Relaxed structures: R-3 CrI3(0001) on P63mc BeO(10-10)

2 cells of CrI3(0001) on 7 of BeO(10-10), with [11-20] along [2-423]; the film is strained by +3.2% and −3.2% in the plane and +0.0% along its normal. The learned potential PET-MAD placed the film on the substrate, for up to three pairs of terminations. DFT then relaxed up to 6 Å on each side of the interface, with the rest of the substrate held and the rest of the film rigid, and the same atoms of each slab alone.

The interface (98 Be, 16 Cr, 48 I and 98 O atoms), relaxed in r2SCAN+rVV10:
260
Lattice="-5.3774 4.3662 0 -8.0661 -8.7324 0 0 0 56" pbc="T T F"
O -10.756 -5.989 7.533
O -8.067 -5.989 7.533
O -10.756 -1.623 7.533
O -8.067 -1.623 7.533
O -5.379 -1.623 7.533
O -2.69 -1.623 7.533
O -5.379 2.743 7.533
Be -10.756 -4.506 7.755
Be -8.068 -4.506 7.755
Be -5.379 -4.506 7.755
Be -8.068 -0.14 7.755
Be -5.379 -0.14 7.755
Be -2.69 -0.14 7.755
Be -5.379 4.226 7.755
Be -9.411 -6.535 8.167
Be -6.723 -6.535 8.167
O -12.101 -3.828 8.233
O -9.412 -3.828 8.233
O -6.724 -3.828 8.233
O -4.035 -3.828 8.233
Be -9.411 -2.169 8.167
Be -6.723 -2.169 8.167
Be -4.034 -2.169 8.167
O -6.724 0.538 8.233
O -4.035 0.538 8.233
O -1.346 0.538 8.233
Be -6.723 2.197 8.167
Be -4.034 2.197 8.167
O -9.412 -6.01 9.825
O -6.723 -6.01 9.825
O -9.412 -1.644 9.825
O -6.723 -1.644 9.825
O -4.034 -1.644 9.825
O -6.723 2.722 9.825
O -4.034 2.722 9.825
Be -12.099 -4.381 9.856
Be -9.41 -4.381 9.856
Be -6.722 -4.381 9.856
Be -9.41 -0.015 9.856
Be -6.722 -0.015 9.856
Be -4.033 -0.015 9.856
Be -1.344 -0.015 9.856
O -8.066 -8.195 10.584
Be -10.755 -6.539 10.577
Be -8.066 -6.539 10.577
O -10.755 -3.829 10.584
O -8.066 -3.829 10.584
O -5.377 -3.829 10.584
Be -10.755 -2.173 10.577
Be -8.066 -2.173 10.577
Be -5.378 -2.173 10.577
Be -2.689 -2.173 10.577
O -8.066 0.537 10.584
O -5.377 0.537 10.584
O -2.689 0.537 10.584
Be -5.378 2.193 10.577
O -10.755 -6.016 12.138
O -8.066 -6.016 12.138
Be -10.755 -4.366 12.138
Be -8.066 -4.366 12.138
Be -5.377 -4.366 12.138
O -10.755 -1.65 12.138
O -8.066 -1.65 12.138
O -5.377 -1.65 12.138
O -2.689 -1.65 12.138
Be -8.066 0 12.138
Be -5.377 0 12.138
Be -2.689 0 12.138
Be 0 0 12.138
O -5.377 2.716 12.138
Be -9.41 -6.55 12.914
Be -6.722 -6.549 12.914
O -12.099 -3.833 12.914
O -9.41 -3.833 12.914
O -6.722 -3.833 12.914
O -4.033 -3.833 12.914
Be -9.41 -2.183 12.914
Be -6.722 -2.183 12.914
Be -4.033 -2.183 12.914
O -6.722 0.533 12.914
O -4.033 0.533 12.914
O -1.344 0.533 12.914
Be -6.722 2.183 12.914
Be -4.033 2.183 12.914
O -9.41 -6.016 14.466
O -6.722 -6.016 14.466
Be -12.099 -4.366 14.466
Be -9.41 -4.366 14.466
Be -6.722 -4.366 14.466
Be -4.033 -4.366 14.466
O -9.41 -1.65 14.466
O -6.722 -1.65 14.466
O -4.033 -1.65 14.466
Be -6.722 0 14.466
Be -4.033 0 14.466
Be -1.344 0 14.466
O -6.722 2.716 14.466
O -4.033 2.716 14.466
O -8.066 -8.2 15.243
Be -8.066 -6.549 15.243
O -10.755 -3.833 15.243
O -8.066 -3.833 15.243
O -5.377 -3.833 15.243
Be -10.755 -2.183 15.243
Be -8.066 -2.183 15.243
Be -5.377 -2.183 15.243
Be -2.689 -2.183 15.243
O -8.066 0.533 15.243
O -5.377 0.533 15.243
O -2.689 0.533 15.243
Be -5.377 2.183 15.243
Be -2.689 2.183 15.243
O -10.755 -6.016 16.795
O -8.066 -6.016 16.795
Be -10.755 -4.366 16.795
Be -8.066 -4.366 16.795
Be -5.377 -4.366 16.795
O -10.755 -1.65 16.795
O -8.066 -1.65 16.795
O -5.377 -1.65 16.795
O -2.689 -1.65 16.795
Be -8.066 0 16.795
Be -5.377 0 16.795
Be -2.689 0 16.795
Be 0 0 16.795
O -5.377 2.716 16.795
Be -9.41 -6.55 17.571
Be -6.722 -6.549 17.571
O -12.099 -3.833 17.571
O -9.41 -3.833 17.571
O -6.722 -3.833 17.571
O -4.033 -3.833 17.571
Be -9.41 -2.183 17.571
Be -6.722 -2.183 17.571
Be -4.033 -2.183 17.571
O -6.722 0.533 17.571
O -4.033 0.533 17.571
O -1.344 0.533 17.571
Be -6.722 2.183 17.571
Be -4.033 2.183 17.571
O -9.411 -6.014 19.131
O -6.723 -6.014 19.13
Be -12.101 -4.357 19.135
Be -9.41 -4.355 19.136
Be -6.721 -4.354 19.135
Be -4.032 -4.354 19.136
O -9.41 -1.648 19.13
O -6.721 -1.648 19.129
O -4.033 -1.649 19.13
Be -6.721 0.012 19.136
Be -4.033 0.011 19.136
Be -1.344 0.01 19.137
O -6.72 2.718 19.131
O -4.034 2.718 19.132
O -8.066 -8.195 19.889
Be -8.068 -6.566 19.861
O -10.757 -3.829 19.884
O -8.064 -3.828 19.886
O -5.378 -3.828 19.888
Be -10.756 -2.198 19.858
Be -8.063 -2.197 19.86
Be -5.377 -2.197 19.863
Be -2.686 -2.198 19.862
O -8.065 0.537 19.886
O -5.377 0.537 19.888
O -2.689 0.537 19.886
Be -5.377 2.167 19.868
Be -2.691 2.167 19.864
O -10.755 -6.017 21.491
O -8.067 -6.015 21.492
Be -10.758 -4.357 21.545
Be -8.064 -4.353 21.546
Be -5.378 -4.349 21.55
O -10.758 -1.644 21.488
O -8.065 -1.646 21.487
O -5.379 -1.649 21.492
O -2.688 -1.649 21.483
Be -8.063 0.015 21.548
Be -5.377 0.013 21.55
Be -2.69 0.01 21.548
O -5.376 2.716 21.5
Be -8.066 -8.724 21.555
Be -9.412 -6.691 21.976
Be -6.722 -6.688 21.972
Be -9.411 -2.316 21.959
Be -6.723 -2.316 21.99
Be -4.031 -2.319 21.973
Be -6.724 2.05 21.995
Be -4.031 2.044 22
O -12.097 -3.806 22.183
O -9.413 -3.801 22.159
O -6.723 -3.804 22.187
O -4.029 -3.804 22.177
O -6.72 0.561 22.179
O -4.033 0.553 22.182
O -1.347 0.556 22.179
I -2.34 -1.642 25.296
I -6.674 -0.924 25.297
I -3.768 2.144 25.346
I -7.992 -7.41 25.362
I -5.129 -4.407 25.382
I -9.047 -3.846 25.386
Cr -9.657 -5.953 26.943
Cr -6.94 -3.079 26.933
Cr -8.321 0.584 26.89
Cr -5.594 3.484 26.892
I -6.184 1.345 28.446
I -7.539 -5.196 28.516
I -11.501 -4.623 28.468
I -4.746 -2.43 28.451
I -8.595 -1.581 28.498
I -1.888 0.574 28.485
I -7.847 -7.363 31.997
I -5.097 -4.65 31.997
I -9.344 -3.873 31.997
I -2.622 -1.69 31.997
I -6.502 -0.814 31.997
I -3.753 1.899 31.997
Cr -9.67 -6.023 33.554
Cr -11.014 -2.385 33.565
Cr -4.292 -0.202 33.565
Cr -8.325 0.526 33.554
I -7.46 -5.411 35.122
I -11.34 -4.535 35.122
I -4.619 -2.352 35.122
I -8.865 -1.575 35.122
I -2.143 0.608 35.122
I -6.115 1.138 35.122
I -7.786 -7.561 38.659
I -5.31 -4.601 38.659
I -9.191 -3.725 38.659
I -2.469 -1.542 38.659
I -6.441 -1.012 38.659
I -3.966 1.948 38.659
Cr -6.981 -3.112 40.227
Cr -11.014 -2.385 40.215
Cr -4.292 -0.202 40.215
Cr -5.637 3.437 40.227
I -7.307 -5.263 41.783
I -11.554 -4.485 41.783
I -4.832 -2.302 41.783
I -8.804 -1.772 41.783
I -2.082 0.411 41.783
I -5.963 1.287 41.783
I -7.999 -7.512 45.32
I -5.158 -4.452 45.32
I -9.13 -3.923 45.32
I -2.409 -1.74 45.32
I -6.655 -0.962 45.32
I -3.814 2.097 45.32
Cr -9.67 -6.023 46.888
Cr -6.981 -3.112 46.877
Cr -8.325 0.526 46.888
Cr -5.637 3.437 46.877
I -7.521 -5.213 48.445
I -11.493 -4.683 48.445
I -4.771 -2.5 48.445
I -8.652 -1.624 48.445
I -1.93 0.559 48.445
I -6.176 1.336 48.445

The strained slab of R-3 CrI3(0001) alone (16 Cr and 48 I atoms), relaxed in r2SCAN+rVV10:
64
Lattice="-5.3774 4.3662 0 -8.0661 -8.7324 0 0 0 38.4" pbc="T T F"
I -8.011 -7.44 7.626
I -9.061 -3.834 7.64
I -2.339 -1.651 7.64
I -6.666 -0.891 7.626
I -5.119 -4.406 7.663
I -3.775 2.145 7.662
Cr -9.663 -5.957 9.213
Cr -6.941 -3.071 9.206
Cr -8.318 0.592 9.213
Cr -5.597 3.478 9.206
I -7.537 -5.196 10.777
I -11.486 -4.617 10.756
I -4.764 -2.435 10.756
I -8.599 -1.593 10.792
I -1.879 0.591 10.791
I -6.191 1.353 10.777
I -7.825 -7.314 14.307
I -5.076 -4.601 14.307
I -9.322 -3.824 14.307
I -2.6 -1.641 14.307
I -6.481 -0.765 14.307
I -3.732 1.948 14.307
Cr -9.648 -5.974 15.864
Cr -10.993 -2.336 15.875
Cr -4.271 -0.153 15.875
Cr -8.304 0.575 15.864
I -7.438 -5.362 17.432
I -11.319 -4.486 17.432
I -4.597 -2.303 17.432
I -8.844 -1.526 17.432
I -2.122 0.658 17.432
I -6.094 1.187 17.432
I -7.764 -7.512 20.968
I -5.289 -4.552 20.968
I -9.17 -3.676 20.968
I -2.448 -1.492 20.968
I -6.42 -0.963 20.968
I -3.945 1.998 20.968
Cr -6.96 -3.063 22.536
Cr -10.993 -2.336 22.525
Cr -4.271 -0.153 22.525
Cr -5.615 3.486 22.536
I -7.286 -5.213 24.093
I -11.532 -4.436 24.093
I -4.811 -2.253 24.093
I -8.783 -1.723 24.093
I -2.061 0.46 24.093
I -5.942 1.336 24.093
I -7.978 -7.463 27.63
I -5.137 -4.403 27.63
I -9.109 -3.874 27.63
I -2.387 -1.69 27.63
I -6.633 -0.913 27.63
I -3.793 2.146 27.63
Cr -9.648 -5.974 29.198
Cr -6.96 -3.063 29.186
Cr -8.304 0.575 29.198
Cr -5.615 3.486 29.186
I -7.499 -5.164 30.754
I -11.471 -4.634 30.754
I -4.75 -2.451 30.754
I -8.63 -1.575 30.754
I -1.909 0.608 30.754
I -6.155 1.385 30.754
